Relaxed structures: P4/mbm Nb3Si2(110) on Fm-3m BaSe(100)

4 cells of Nb3Si2(110) on 6 of BaSe(100), with [1-10] along [011]; the film is strained by +0.2% and −1.6% in the plane and +0.7% along its normal. The learned potential PET-MAD placed the film on the substrate, for up to three pairs of terminations. DFT then relaxed up to 6 Å on each side of the interface, with the rest of the substrate held and the rest of the film rigid, and the same atoms of each slab alone.

The strained slab of P4/mbm Nb3Si2(110) alone (72 Nb and 48 Si atoms), relaxed in r2SCAN+rVV10:
120
Lattice="9.3468 0 0 0 14.0203 0 0 0 28" pbc="T T F"
Si 4.824 2.328 6.944
Si 4.824 5.833 6.944
Si 4.824 9.338 6.944
Si 4.824 12.843 6.944
Nb 6.732 0.575 7.159
Nb 6.732 4.08 7.159
Nb 6.732 7.585 7.159
Nb 6.732 11.09 7.159
Si 8.555 2.327 7.887
Si 8.555 5.832 7.887
Si 8.555 9.338 7.887
Si 8.555 12.843 7.887
Nb 3.804 0.575 8.635
Nb 3.804 4.08 8.635
Nb 3.804 7.585 8.635
Nb 3.804 11.09 8.635
Nb 1.5 2.328 9.141
Nb 1.5 5.833 9.141
Nb 1.5 9.338 9.141
Nb 1.5 12.843 9.141
Nb 6.186 2.328 9.275
Nb 6.186 5.833 9.275
Nb 6.186 9.338 9.275
Nb 6.186 12.843 9.275
Nb 8.614 0.575 9.955
Nb 8.614 4.08 9.955
Nb 8.614 7.585 9.955
Nb 8.614 11.09 9.955
Si 3.827 2.328 10.435
Si 3.827 5.833 10.435
Si 3.827 9.338 10.435
Si 3.827 12.843 10.435
Nb 5.488 0.575 11.631
Si 0.417 2.327 11.586
Si 7.39 2.327 11.608
Nb 5.488 4.08 11.631
Si 0.417 5.833 11.586
Si 7.39 5.833 11.608
Nb 5.488 7.585 11.631
Si 0.417 9.338 11.586
Si 7.39 9.338 11.608
Nb 5.488 11.09 11.631
Si 0.417 12.843 11.586
Si 7.39 12.843 11.608
Nb 2.288 0.575 11.664
Nb 2.288 4.08 11.664
Nb 2.288 7.585 11.664
Nb 2.288 11.09 11.664
Si 3.897 2.328 12.824
Si 3.897 5.833 12.824
Si 3.897 9.338 12.824
Si 3.897 12.843 12.824
Nb 8.568 0.574 13.258
Nb 8.568 4.079 13.258
Nb 8.568 7.584 13.258
Nb 8.568 11.089 13.258
Nb 1.56 2.328 14
Nb 6.232 2.329 14.003
Nb 1.56 5.833 14
Nb 6.232 5.834 14.003
Nb 1.56 9.338 14
Nb 6.232 9.339 14.003
Nb 1.56 12.843 14
Nb 6.232 12.844 14.003
Nb 3.896 0.576 14.746
Nb 3.896 4.081 14.746
Nb 3.896 7.586 14.746
Nb 3.896 11.091 14.746
Si 8.57 2.328 15.179
Si 8.57 5.833 15.179
Si 8.57 9.338 15.179
Si 8.57 12.843 15.179
Nb 0.839 0.576 16.334
Nb 6.969 0.575 16.342
Nb 0.839 4.081 16.334
Nb 6.969 4.08 16.342
Nb 0.839 7.586 16.334
Nb 6.969 7.585 16.342
Nb 0.839 11.091 16.334
Nb 6.969 11.091 16.342
Si 2.707 2.329 16.411
Si 5.062 2.328 16.384
Si 2.707 5.835 16.411
Si 5.062 5.833 16.384
Si 2.707 9.339 16.411
Si 5.062 9.338 16.384
Si 2.707 12.845 16.411
Si 5.062 12.843 16.384
Si 8.614 2.327 17.547
Si 8.614 5.832 17.547
Si 8.614 9.337 17.547
Si 8.614 12.842 17.547
Nb 3.868 0.574 18.036
Nb 3.868 4.08 18.036
Nb 3.868 7.585 18.036
Nb 3.868 11.09 18.036
Nb 6.258 2.325 18.709
Nb 6.258 5.83 18.709
Nb 6.258 9.335 18.709
Nb 6.258 12.84 18.709
Nb 1.587 2.327 18.806
Nb 1.587 5.832 18.806
Nb 1.587 9.337 18.806
Nb 1.587 12.842 18.806
Nb 8.609 0.573 19.365
Nb 8.609 4.078 19.365
Nb 8.609 7.583 19.365
Nb 8.609 11.088 19.365
Si 3.891 2.326 20.08
Si 3.891 5.831 20.08
Si 3.891 9.336 20.08
Si 3.891 12.841 20.08
Nb 5.733 0.574 20.837
Nb 5.733 4.079 20.837
Nb 5.733 7.584 20.837
Nb 5.733 11.089 20.837
Si 7.628 2.325 21.033
Si 7.628 5.83 21.033
Si 7.628 9.335 21.033
Si 7.628 12.84 21.033
